Relaxed crystal structures

Ag2F5 (P-1), relaxed in HSE06:
{"group": "P-1", "cell": {"a": 5.367, "b": 7.884, "c": 11.387, "alpha": 82.45, "beta": 95.94, "gamma": 112.7}, "sites": [["Ag", "1a", 0, 0, 0], ["Ag", "1b", 0, 0, 0.5], ["Ag", "1c", 0, 0.5, 0], ["Ag", "1g", 0, 0.5, 0.5], ["Ag", "2i", 0.4497, 0.2572, 0.2576], ["Ag", "2i", 0.4711, 0.756, 0.2477], ["F", "2i", -0.0143, 0.6822, 0.5893], ["F", "2i", 0.0629, 0.753, 0.9473], ["F", "2i", 0.1337, 0.5656, 0.1585], ["F", "2i", 0.2192, 0.6984, 0.3911], ["F", "2i", 0.213, 0.0674, 0.6575], ["F", "2i", 0.3033, 0.1659, 0.8984], ["F", "2i", 0.3094, 0.0374, 0.1766], ["F", "2i", 0.3673, 0.1095, 0.4079], ["F", "2i", 0.4123, 0.523, 0.6638], ["F", "2i", 0.4622, 0.5976, 0.8878]]}

SmAgF4 (P-6), relaxed in r2SCAN:
{"group": "P-6", "cell": {"a": 6.219, "c": 7.24}, "sites": [["Sm", "2h", "1/3", "2/3", 0.2508], ["Sm", "1e", "2/3", "1/3", 0], ["Ag", "1f", "2/3", "1/3", 0.5], ["Ag", "2g", 0, 0, 0.2991], ["F", "6l", 0.3998, 0.3275, 0.2328], ["F", "3j", 0.6005, 0.6886, 0], ["F", "3k", 0.6032, 0.7169, 0.5]]}

SmAgF4 (I41/amd), relaxed in r2SCAN:
{"group": "I4_1/amd", "origin": 2, "cell": {"a": 5.683, "c": 11.028}, "sites": [["Ag", "4a", 0, 0.75, 0.125], ["Sm", "4b", 0, 0.25, 0.375], ["F", "16f", 0.2772, 0, 0]]}
